Relaxed structures: P-1 In4Sn3O12(001) on P63/mmc MoTe2(0001)

2 cells of In4Sn3O12(001) on 7 of MoTe2(0001), with [100] along [1-100]; the film is strained by +4.3% and −4.3% in the plane and −0.2% along its normal. The learned potential PET-MAD placed the film on the substrate, for up to three pairs of terminations. DFT then relaxed up to 6 Å on each side of the interface, with the rest of the substrate held and the rest of the film rigid, and the same atoms of each slab alone.

The interface (32 In, 28 Mo, 96 O, 24 Sn and 56 Te atoms), relaxed in r2SCAN+rVV10:
236
Lattice="0 6.1415 0 -12.4104 -3.0708 0 0 0 64" pbc="T T F"
Te -10.642 -2.047 6.649
Te -8.87 1.024 6.649
Te -5.324 1.024 6.649
Te -1.778 1.024 6.649
Te -7.097 4.094 6.649
Te -3.551 4.094 6.649
Te -0.005 4.094 6.649
Mo -8.872 -1.023 8.438
Mo -5.326 -1.023 8.438
Mo -10.644 2.048 8.438
Mo -7.099 2.048 8.438
Mo -3.553 2.048 8.438
Mo -0.007 2.048 8.438
Mo -1.78 5.119 8.438
Te -10.643 -2.047 10.232
Te -8.87 1.023 10.232
Te -5.325 1.024 10.232
Te -1.779 1.024 10.232
Te -7.098 4.094 10.232
Te -3.552 4.094 10.232
Te -0.006 4.094 10.232
Te -8.865 -1.024 13.71
Te -5.319 -1.024 13.71
Te -10.637 2.047 13.71
Te -7.092 2.047 13.71
Te -3.546 2.047 13.71
Te 0 2.047 13.71
Te -1.773 5.118 13.71
Mo -10.637 -2.047 15.505
Mo -8.865 1.024 15.505
Mo -5.319 1.024 15.505
Mo -1.773 1.024 15.505
Mo -7.092 4.094 15.505
Mo -3.546 4.094 15.505
Mo 0 4.094 15.505
Te -8.865 -1.024 17.3
Te -5.319 -1.024 17.3
Te -10.637 2.047 17.3
Te -7.092 2.047 17.3
Te -3.546 2.047 17.3
Te 0 2.047 17.3
Te -1.773 5.118 17.3
Te -10.637 -2.047 20.829
Te -8.865 1.024 20.829
Te -5.319 1.024 20.829
Te -1.773 1.024 20.829
Te -7.092 4.094 20.829
Te -3.546 4.094 20.829
Te 0 4.094 20.829
Mo -8.865 -1.024 22.625
Mo -5.319 -1.024 22.625
Mo -10.637 2.047 22.625
Mo -7.092 2.047 22.625
Mo -3.546 2.047 22.625
Mo 0 2.047 22.625
Mo -1.773 5.118 22.625
Te -10.637 -2.047 24.42
Te -8.865 1.024 24.42
Te -5.319 1.024 24.42
Te -1.773 1.024 24.42
Te -7.092 4.094 24.42
Te -3.546 4.094 24.42
Te 0 4.094 24.42
Te -12.384 -1.022 27.92
Te -8.837 -0.999 27.944
Te -5.264 -1.024 27.915
Te -10.625 2.06 27.915
Te -7.055 2.065 27.881
Te -1.733 5.107 27.941
Te -3.509 2.055 27.961
Mo -10.637 -2.051 29.719
Mo -12.369 1.007 29.736
Mo -5.331 1.015 29.706
Mo -1.712 1.005 29.729
Mo -8.822 1.106 29.701
Mo -7.024 4.086 29.696
Mo -3.503 4.124 29.755
Te -8.823 -0.971 31.417
Te -12.374 -1.043 31.544
Te -5.314 -1.016 31.523
Te -3.535 2.018 31.458
Te -10.604 2.062 31.527
Te -7.056 2.079 31.522
Te -1.708 5.105 31.54
O -8.34 1.421 34.017
O -2.042 3.009 34.028
O -3.43 -0.566 34.197
O -9.669 -2.187 34.263
Sn -9.083 -0.292 34.509
Sn -2.889 1.33 34.499
O -11.199 -0.061 34.72
O -5.02 1.498 34.706
In -11.645 -2.133 35.015
In -5.423 -0.588 34.976
O -7.361 -1.202 35.323
O -1.174 0.343 35.329
In -2.4 4.343 35.641
In -8.653 2.708 35.676
O -4.55 4.067 36.175
O -10.802 2.524 36.251
O -3.044 1.921 36.447
O -9.235 0.397 36.453
Sn -5.072 2.158 36.65
Sn -11.277 0.602 36.667
O -7.043 2.289 36.921
O -0.845 3.806 36.919
O -11.701 -1.386 37.201
O -5.491 0.149 37.189
In -7.615 -0.443 37.455
In -1.421 1.115 37.459
O -8.919 3.922 37.688
O -2.704 5.468 37.69
O -11.046 1.323 38.545
O -4.821 2.879 38.523
Sn -10.729 3.416 38.487
Sn -4.514 4.966 38.486
In -7.483 2.79 38.995
In -1.274 4.327 38.993
O -6.54 -1.425 39.147
O -0.339 0.115 39.145
O -8.033 0.699 39.161
O -1.833 2.238 39.169
O -10.941 -1.254 40.074
O -4.736 0.281 40.074
O -9.433 2.761 40.059
O -3.228 4.296 40.059
In -9.997 0.648 40.226
In -3.791 2.183 40.226
Sn -6.743 0.033 40.717
Sn -0.538 1.569 40.717
O -6.535 2.14 40.79
O -0.33 3.676 40.79
O -8.563 -0.508 41.493
O -2.358 1.027 41.493
In -9.864 -2.394 41.836
In -3.659 -0.859 41.836
O -12.037 -2.779 42.047
O -5.832 -1.244 42.047
O -10.408 1.313 42.265
O -4.202 2.848 42.265
Sn -6.216 2.935 42.656
Sn -0.01 4.471 42.656
O -6.718 0.995 43.138
O -0.513 2.531 43.138
O -8.208 3.167 43.103
O -2.002 4.702 43.103
In -8.823 0.518 43.413
In -2.618 2.054 43.413
O -10.092 -1.348 43.745
O -3.887 0.187 43.745
In -12.004 -1.821 44.511
In -5.799 -0.285 44.511
O -12.117 2.148 44.558
O -5.912 3.683 44.558
Sn -8.762 3.733 45.024
Sn -2.557 5.269 45.024
O -7.874 -0.568 45.145
O -1.669 0.968 45.145
O -9.333 1.682 45.113
O -3.128 3.218 45.113
O -12.028 -0.26 46.126
O -5.823 1.275 46.126
O -10.569 -2.509 46.157
O -4.364 -0.974 46.157
Sn -11.141 1.581 46.246
Sn -4.936 3.116 46.246
O -7.79 3.165 46.715
O -1.585 4.701 46.715
In -7.898 0.993 46.757
In -1.693 2.528 46.757
O -9.81 0.52 47.522
O -3.604 2.056 47.522
In -11.082 -1.348 47.858
In -4.877 0.188 47.858
O -6.983 -0.285 48.138
O -0.778 1.251 48.138
O -11.699 2.153 48.166
O -5.494 3.689 48.166
Sn -7.484 3.915 48.615
Sn -1.279 5.45 48.615
O -9.499 -2.146 49.006
O -3.293 -0.61 49.006
O -7.871 1.959 49.229
O -1.666 3.495 49.229
In -10.041 1.568 49.429
In -3.836 3.103 49.429
O -11.344 -0.321 49.778
O -5.138 1.214 49.778
O -7.167 -1.434 50.483
O -0.962 0.102 50.483
Sn -6.96 0.676 50.55
Sn -0.755 2.212 50.55
In -9.906 -1.476 51.044
In -3.701 0.06 51.044
O -8.97 0.431 51.194
O -2.765 1.966 51.194
O -10.473 2.553 51.206
O -4.268 4.088 51.206
O -11.856 -1.517 52.108
O -5.651 0.018 52.108
O -7.159 2.144 52.123
O -0.954 3.68 52.123
In -6.217 4.073 52.291
In -0.012 5.608 52.291
O -8.869 -2.159 52.744
O -2.664 -0.624 52.744
Sn -9.19 1.891 52.774
Sn -2.985 3.427 52.774
O -10.997 1.402 53.58
O -4.792 2.937 53.58
In -12.278 -0.364 53.807
In -6.073 1.171 53.807
O -8.199 0.576 54.069
O -1.994 2.111 54.069
O -6.656 -1.573 54.379
O -0.451 -0.038 54.379
Sn -8.637 -1.432 54.615
Sn -2.432 0.103 54.615
O -10.676 -1.203 54.82
O -4.471 0.333 54.82
O -9.176 2.809 55.094
O -2.97 4.344 55.094
In -11.306 2.594 55.702
In -5.101 4.13 55.702
O -6.346 1.944 55.956
O -0.14 3.479 55.956
In -8.288 1.313 56.247
In -2.083 2.848 56.247
O -8.694 -0.749 56.551
O -2.489 0.786 56.551
Sn -10.822 -0.553 56.762
Sn -4.616 0.983 56.762
O -10.25 1.321 57.102
O -4.045 2.856 57.102
O -11.604 -2.214 57.32
O -5.399 -0.679 57.32

The strained slab of P-1 In4Sn3O12(001) alone (32 In, 96 O and 24 Sn atoms), relaxed in r2SCAN+rVV10:
152
Lattice="0 6.1415 0 -12.4104 -3.0708 0 0 0 38.4" pbc="T T F"
O -8.316 1.416 7.526
O -2.111 2.952 7.525
O -9.64 -2.119 7.745
O -3.435 -0.584 7.746
Sn -9.079 -0.248 8.086
Sn -2.874 1.288 8.086
O -11.202 -0.047 8.292
O -4.997 1.488 8.292
In -11.608 -2.107 8.599
In -5.403 -0.572 8.599
O -7.346 -1.198 8.888
O -1.141 0.338 8.888
In -8.596 2.754 9.149
In -2.391 4.289 9.149
O -10.73 2.537 9.757
O -4.525 4.073 9.758
O -9.228 0.391 10.026
O -3.023 1.926 10.026
Sn -11.262 0.633 10.223
Sn -5.057 2.168 10.223
O -7.035 2.309 10.459
O -0.83 3.844 10.459
O -11.692 -1.373 10.771
O -5.487 0.162 10.771
In -7.614 -0.436 11.031
In -1.409 1.099 11.031
O -8.902 3.937 11.26
O -2.697 5.473 11.259
O -11.031 1.353 12.097
O -4.825 2.888 12.097
Sn -10.708 3.444 12.062
Sn -4.503 4.979 12.062
In -7.472 2.802 12.551
In -1.267 4.337 12.551
O -6.531 -1.41 12.718
O -0.326 0.125 12.718
O -8.026 0.718 12.729
O -1.821 2.253 12.729
O -10.934 -1.236 13.643
O -4.729 0.299 13.643
O -9.427 2.779 13.628
O -3.221 4.315 13.628
In -9.99 0.666 13.794
In -3.785 2.202 13.794
Sn -6.736 0.052 14.286
Sn -0.531 1.587 14.286
O -6.529 2.159 14.358
O -0.324 3.694 14.358
O -8.556 -0.49 15.062
O -2.351 1.046 15.062
In -9.857 -2.376 15.405
In -3.652 -0.841 15.405
O -12.031 -2.761 15.615
O -5.826 -1.226 15.615
O -10.401 1.331 15.833
O -4.196 2.866 15.833
Sn -6.209 2.954 16.224
Sn -0.004 4.489 16.224
O -6.712 1.014 16.707
O -0.506 2.549 16.707
O -8.201 3.185 16.671
O -1.996 4.721 16.671
In -8.816 0.537 16.982
In -2.611 2.072 16.982
O -10.086 -1.33 17.314
O -3.88 0.206 17.314
In -11.998 -1.802 18.079
In -5.793 -0.267 18.079
O -12.111 2.166 18.126
O -5.905 3.701 18.126
Sn -8.755 3.752 18.593
Sn -2.55 5.287 18.593
O -7.867 -0.549 18.714
O -1.662 0.986 18.714
O -9.327 1.701 18.681
O -3.121 3.236 18.681
O -10.562 -2.491 19.726
O -4.357 -0.955 19.726
O -12.021 -0.242 19.695
O -5.816 1.293 19.695
Sn -11.134 1.599 19.814
Sn -4.929 3.135 19.814
In -7.892 1.011 20.325
In -1.686 2.547 20.325
O -7.783 3.184 20.283
O -1.578 4.719 20.283
O -9.803 0.539 21.09
O -3.598 2.074 21.09
In -11.075 -1.329 21.426
In -4.87 0.206 21.426
O -6.976 -0.266 21.706
O -0.771 1.269 21.706
O -11.693 2.172 21.734
O -5.488 3.707 21.734
Sn -7.478 3.934 22.184
Sn -1.272 5.469 22.184
O -9.492 -2.127 22.575
O -3.287 -0.592 22.575
O -7.864 1.978 22.797
O -1.659 3.513 22.797
In -10.034 1.587 22.997
In -3.829 3.122 22.997
O -11.337 -0.303 23.346
O -5.132 1.233 23.346
O -7.16 -1.415 24.052
O -0.955 0.12 24.052
Sn -6.954 0.695 24.119
Sn -0.749 2.23 24.119
In -9.899 -1.457 24.612
In -3.694 0.078 24.612
O -8.963 0.449 24.762
O -2.758 1.985 24.762
O -10.466 2.571 24.775
O -4.261 4.107 24.775
O -11.85 -1.499 25.676
O -5.645 0.037 25.676
O -7.152 2.163 25.691
O -0.947 3.698 25.691
In -6.211 4.092 25.86
In -0.006 5.627 25.86
O -8.862 -2.141 26.312
O -2.657 -0.606 26.312
Sn -9.184 1.91 26.343
Sn -2.978 3.445 26.343
O -10.991 1.421 27.149
O -4.785 2.956 27.149
In -12.271 -0.346 27.376
In -6.066 1.19 27.376
O -8.193 0.594 27.637
O -1.988 2.13 27.637
O -6.649 -1.554 27.947
O -0.444 -0.019 27.947
Sn -8.63 -1.413 28.184
Sn -2.425 0.122 28.184
O -10.67 -1.184 28.389
O -4.465 0.351 28.389
O -9.169 2.828 28.663
O -2.964 4.363 28.663
In -11.3 2.613 29.27
In -5.095 4.148 29.27
O -6.339 1.963 29.525
O -0.134 3.498 29.525
In -8.281 1.331 29.816
In -2.076 2.866 29.816
O -8.687 -0.731 30.119
O -2.482 0.805 30.119
Sn -10.815 -0.534 30.331
Sn -4.61 1.001 30.331
O -10.243 1.34 30.671
O -4.038 2.875 30.671
O -11.598 -2.196 30.888
O -5.393 -0.66 30.888

The interface (32 In, 28 Mo, 96 O, 24 Sn and 56 Te atoms), relaxed in r2SCAN+rVV10:
236
Lattice="0 6.1415 0 -12.4104 -3.0708 0 0 0 64" pbc="T T F"
Te -10.642 -2.047 6.669
Te -8.87 1.024 6.669
Te -5.324 1.024 6.669
Te -1.778 1.024 6.669
Te -7.097 4.094 6.669
Te -3.551 4.094 6.669
Te -0.005 4.094 6.669
Mo -8.872 -1.023 8.458
Mo -5.326 -1.023 8.458
Mo -10.644 2.048 8.458
Mo -7.099 2.048 8.458
Mo -3.553 2.048 8.458
Mo -0.007 2.048 8.458
Mo -1.78 5.119 8.458
Te -10.643 -2.047 10.252
Te -8.87 1.023 10.252
Te -5.325 1.024 10.252
Te -1.779 1.024 10.252
Te -7.098 4.094 10.252
Te -3.552 4.094 10.252
Te -0.006 4.094 10.252
Te -8.865 -1.024 13.73
Te -5.319 -1.024 13.73
Te -10.637 2.047 13.73
Te -7.092 2.047 13.73
Te -3.546 2.047 13.73
Te 0 2.047 13.73
Te -1.773 5.118 13.73
Mo -10.637 -2.047 15.525
Mo -8.865 1.024 15.525
Mo -5.319 1.024 15.525
Mo -1.773 1.024 15.525
Mo -7.092 4.094 15.525
Mo -3.546 4.094 15.525
Mo 0 4.094 15.525
Te -8.865 -1.024 17.321
Te -5.319 -1.024 17.321
Te -10.637 2.047 17.321
Te -7.092 2.047 17.321
Te -3.546 2.047 17.321
Te 0 2.047 17.321
Te -1.773 5.118 17.321
Te -10.637 -2.047 20.85
Te -8.865 1.024 20.85
Te -5.319 1.024 20.85
Te -1.773 1.024 20.85
Te -7.092 4.094 20.85
Te -3.546 4.094 20.85
Te 0 4.094 20.85
Mo -8.865 -1.024 22.645
Mo -5.319 -1.024 22.645
Mo -10.637 2.047 22.645
Mo -7.092 2.047 22.645
Mo -3.546 2.047 22.645
Mo 0 2.047 22.645
Mo -1.773 5.118 22.645
Te -10.637 -2.047 24.44
Te -8.865 1.024 24.44
Te -5.319 1.024 24.44
Te -1.773 1.024 24.44
Te -7.092 4.094 24.44
Te -3.546 4.094 24.44
Te 0 4.094 24.44
Te -8.865 -1.042 27.937
Te -10.622 2.016 27.948
Te -7.114 2.029 27.935
Te -3.545 2.033 27.884
Te -1.751 5.089 27.913
Te -12.402 -1.038 27.969
Te -5.322 -1.032 27.959
Mo -10.603 -2.092 29.737
Mo -1.823 0.986 29.703
Mo -5.304 1.076 29.715
Mo -3.5 4.047 29.703
Mo -7.127 4.06 29.735
Mo -12.398 1.043 29.756
Mo -8.864 0.985 29.759
Te -5.301 -1.016 31.418
Te -0.028 2.006 31.443
Te -7.087 2.029 31.548
Te -3.538 2.042 31.543
Te -1.797 5.103 31.53
Te -8.864 -1.068 31.564
Te -10.618 2.014 31.567
O -10.862 0.063 34.001
O -4.761 1.585 34.003
O -0.029 5.563 34.326
In -11.772 -1.688 34.357
In -5.576 -0.201 34.362
O -6.275 3.982 34.352
O -7.857 -0.07 34.782
O -1.676 1.465 34.761
Sn -8.117 4.08 35.145
Sn -1.895 5.611 35.113
O -9.982 3.427 35.293
O -3.77 4.968 35.283
In -11.292 1.22 35.654
In -5.132 2.713 35.688
O -7.349 2.552 36.246
O -1.114 4.083 36.191
O -11.941 -1.042 36.411
O -5.732 0.493 36.427
Sn -7.753 0.637 36.699
Sn -1.549 2.176 36.679
O -8.278 -1.339 37.136
O -2.06 0.189 37.117
O -9.719 0.872 37.066
O -3.512 2.41 37.06
In -10.402 -1.958 37.432
In -4.181 -0.429 37.423
O -11.603 2.388 37.703
O -5.399 3.92 37.704
In -7.296 3.449 38.5
In -1.087 4.987 38.493
O -7.515 1.272 38.622
O -1.3 2.811 38.606
Sn -10.289 1.327 39.003
Sn -4.082 2.86 39.001
O -10.851 -0.718 39.095
O -4.642 0.815 39.091
O -9.388 3.178 39.112
O -3.178 4.711 39.108
O -7.344 -1.125 40.107
O -1.139 0.41 40.107
O -12.09 1.232 40.138
O -5.885 2.767 40.138
Sn -6.457 0.716 40.227
Sn -0.252 2.251 40.227
In -9.419 -1.408 40.738
In -3.214 0.128 40.738
O -9.311 0.765 40.696
O -3.106 2.3 40.696
O -11.331 -1.88 41.503
O -5.125 -0.345 41.503
In -6.398 3.929 41.839
In -0.193 5.464 41.839
O -7.015 1.288 42.147
O -0.81 2.824 42.147
O -8.504 3.456 42.119
O -2.299 4.992 42.119
Sn -9.005 1.515 42.596
Sn -2.8 3.05 42.596
O -11.02 1.595 42.987
O -4.815 3.131 42.987
O -9.392 -0.441 43.21
O -3.187 1.094 43.21
In -11.562 -0.832 43.41
In -5.357 0.703 43.41
O -6.66 -1.186 43.758
O -0.454 0.349 43.758
Sn -8.482 -1.724 44.531
Sn -2.276 -0.189 44.531
O -8.688 2.308 44.464
O -2.483 3.843 44.464
In -11.427 2.266 45.025
In -5.222 3.801 45.025
O -10.491 -1.97 45.175
O -4.286 -0.434 45.175
O -11.994 0.153 45.187
O -5.789 1.688 45.187
O -8.68 -0.256 46.104
O -2.475 1.279 46.104
O -7.172 3.759 46.089
O -0.967 5.295 46.089
In -7.736 1.646 46.255
In -1.53 3.182 46.255
Sn -10.687 -0.503 46.747
Sn -4.482 1.032 46.747
O -10.48 1.603 46.819
O -4.275 3.139 46.819
O -6.302 0.49 47.523
O -0.097 2.026 47.523
In -7.603 -1.396 47.866
In -1.398 0.139 47.866
O -9.777 -1.781 48.077
O -3.571 -0.246 48.077
O -8.147 2.311 48.294
O -1.942 3.846 48.294
Sn -10.16 2.398 48.685
Sn -3.955 3.934 48.685
O -12.152 2.63 49.133
O -5.947 4.165 49.133
O -10.662 0.459 49.168
O -4.457 1.994 49.168
In -6.562 1.517 49.443
In -0.357 3.052 49.443
O -7.831 -0.35 49.775
O -1.626 1.186 49.775
In -9.743 -0.822 50.54
In -3.538 0.713 50.54
O -9.856 3.146 50.587
O -3.651 4.681 50.587
Sn -6.501 -1.41 51.054
Sn -0.296 0.125 51.054
O -7.072 2.681 51.142
O -0.867 4.216 51.142
O -11.818 -1.105 51.175
O -5.613 0.431 51.175
O -8.308 -1.511 52.187
O -2.103 0.025 52.187
O -9.767 0.738 52.156
O -3.562 2.273 52.156
Sn -8.873 2.591 52.285
Sn -2.668 4.126 52.285
O -11.644 2.63 52.669
O -5.439 4.165 52.669
In -11.87 0.462 52.775
In -5.665 1.997 52.775
O -7.556 1.534 53.576
O -1.351 3.069 53.576
In -8.764 -0.252 53.845
In -2.558 1.283 53.845
O -10.879 -0.873 54.138
O -4.674 0.662 54.138
O -9.439 3.039 54.24
O -3.234 4.575 54.24
Sn -11.409 3.28 54.586
Sn -5.203 4.815 54.586
O -7.222 -1.167 54.855
O -1.017 0.369 54.855
O -11.864 1.372 55.081
O -5.658 2.908 55.081
In -7.86 2.741 55.665
In -1.655 4.276 55.665
O -9.192 0.513 55.986
O -2.987 2.049 55.986
Sn -11.061 -0.155 56.138
Sn -4.856 1.381 56.138
O -11.289 -2.142 56.501
O -5.084 -0.607 56.501
In -7.377 -0.496 56.92
In -1.172 1.039 56.92
O -6.695 1.442 56.993
O -0.49 2.978 56.993
O -8.233 3.916 57.319
O -2.028 5.451 57.319

The strained slab of P-1 In4Sn3O12(001) alone (32 In, 96 O and 24 Sn atoms), relaxed in r2SCAN+rVV10:
152
Lattice="0 6.1415 0 -12.4104 -3.0708 0 0 0 38.4" pbc="T T F"
O -10.943 0.013 7.525
O -4.738 1.548 7.525
In -11.791 -1.718 7.92
In -5.586 -0.182 7.92
O -6.264 4.02 7.864
O -0.058 5.556 7.864
O -7.881 -0.074 8.348
O -1.676 1.462 8.348
Sn -8.097 4.085 8.721
Sn -1.892 5.621 8.721
O -9.963 3.419 8.848
O -3.758 4.954 8.848
In -11.297 1.183 9.174
In -5.092 2.719 9.174
O -7.302 2.554 9.777
O -1.097 4.09 9.776
O -11.945 -1.062 9.99
O -5.74 0.473 9.99
Sn -7.752 0.646 10.255
Sn -1.547 2.182 10.255
O -9.719 0.887 10.609
O -3.514 2.423 10.609
O -8.278 -1.34 10.708
O -2.072 0.195 10.708
In -10.399 -1.969 10.994
In -4.194 -0.434 10.994
O -11.604 2.386 11.274
O -5.398 3.922 11.274
In -7.291 3.456 12.066
In -1.086 4.991 12.066
O -7.52 1.281 12.18
O -1.315 2.816 12.18
Sn -10.29 1.328 12.557
Sn -4.085 2.863 12.557
O -10.851 -0.713 12.657
O -4.646 0.822 12.656
O -9.387 3.179 12.68
O -3.182 4.715 12.679
O -7.35 -1.119 13.673
O -1.144 0.416 13.673
O -12.095 1.238 13.704
O -5.89 2.773 13.704
Sn -6.462 0.722 13.792
Sn -0.257 2.257 13.792
In -9.425 -1.402 14.303
In -3.22 0.134 14.303
O -9.316 0.771 14.261
O -3.111 2.306 14.261
O -11.336 -1.874 15.068
O -5.131 -0.339 15.068
In -6.403 3.935 15.404
In -0.198 5.47 15.404
O -7.021 1.294 15.712
O -0.816 2.83 15.712
O -8.509 3.462 15.684
O -2.304 4.998 15.684
Sn -9.011 1.521 16.161
Sn -2.805 3.056 16.161
O -11.025 1.602 16.552
O -4.82 3.137 16.552
O -9.397 -0.435 16.775
O -3.192 1.1 16.775
In -11.568 -0.826 16.975
In -5.362 0.709 16.975
O -6.665 -1.18 17.324
O -0.46 0.355 17.324
O -8.693 2.313 18.029
O -2.488 3.849 18.029
Sn -8.487 -1.718 18.096
Sn -2.282 -0.183 18.096
In -11.432 2.272 18.59
In -5.227 3.807 18.59
O -10.496 -1.964 18.74
O -4.291 -0.428 18.74
O -11.999 0.159 18.752
O -5.794 1.694 18.752
O -8.685 -0.25 19.669
O -2.48 1.285 19.669
O -7.178 3.765 19.654
O -0.973 5.301 19.654
In -7.741 1.652 19.82
In -1.536 3.188 19.82
Sn -10.693 -0.498 20.312
Sn -4.488 1.038 20.312
O -10.485 1.609 20.384
O -4.28 3.145 20.384
O -6.308 0.497 21.088
O -0.102 2.032 21.088
In -7.609 -1.39 21.431
In -1.403 0.145 21.431
O -9.782 -1.775 21.642
O -3.577 -0.24 21.642
O -8.152 2.317 21.86
O -1.947 3.852 21.86
Sn -10.165 2.404 22.25
Sn -3.96 3.94 22.25
O -10.668 0.465 22.733
O -4.463 2 22.733
O -12.157 2.636 22.698
O -5.952 4.171 22.698
In -6.568 1.523 23.008
In -0.362 3.058 23.008
O -7.837 -0.344 23.34
O -1.632 1.192 23.34
In -9.749 -0.816 24.106
In -3.544 0.719 24.106
O -9.862 3.152 24.152
O -3.657 4.687 24.152
Sn -6.506 -1.404 24.619
Sn -0.301 0.131 24.619
O -11.824 -1.099 24.74
O -5.619 0.437 24.74
O -7.078 2.687 24.707
O -0.873 4.222 24.707
O -9.773 0.744 25.721
O -3.568 2.28 25.721
O -8.313 -1.505 25.752
O -2.108 0.031 25.752
Sn -8.878 2.597 25.85
Sn -2.673 4.132 25.85
O -11.65 2.636 26.234
O -5.445 4.171 26.234
In -11.875 0.467 26.34
In -5.67 2.003 26.34
O -7.561 1.54 27.142
O -1.356 3.075 27.142
In -8.769 -0.246 27.41
In -2.564 1.289 27.41
O -10.885 -0.867 27.703
O -4.68 0.668 27.703
O -9.444 3.045 27.805
O -3.239 4.581 27.805
Sn -11.414 3.286 28.151
Sn -5.209 4.821 28.151
O -7.227 -1.161 28.42
O -1.022 0.375 28.42
O -11.869 1.378 28.646
O -5.664 2.914 28.646
In -7.865 2.747 29.23
In -1.66 4.282 29.23
O -9.198 0.519 29.551
O -2.993 2.055 29.551
Sn -11.067 -0.149 29.703
Sn -4.862 1.387 29.703
O -11.294 -2.136 30.066
O -5.089 -0.601 30.066
In -7.382 -0.49 30.485
In -1.177 1.045 30.485
O -6.7 1.448 30.558
O -0.495 2.984 30.558
O -8.238 3.921 30.884
O -2.033 5.457 30.884
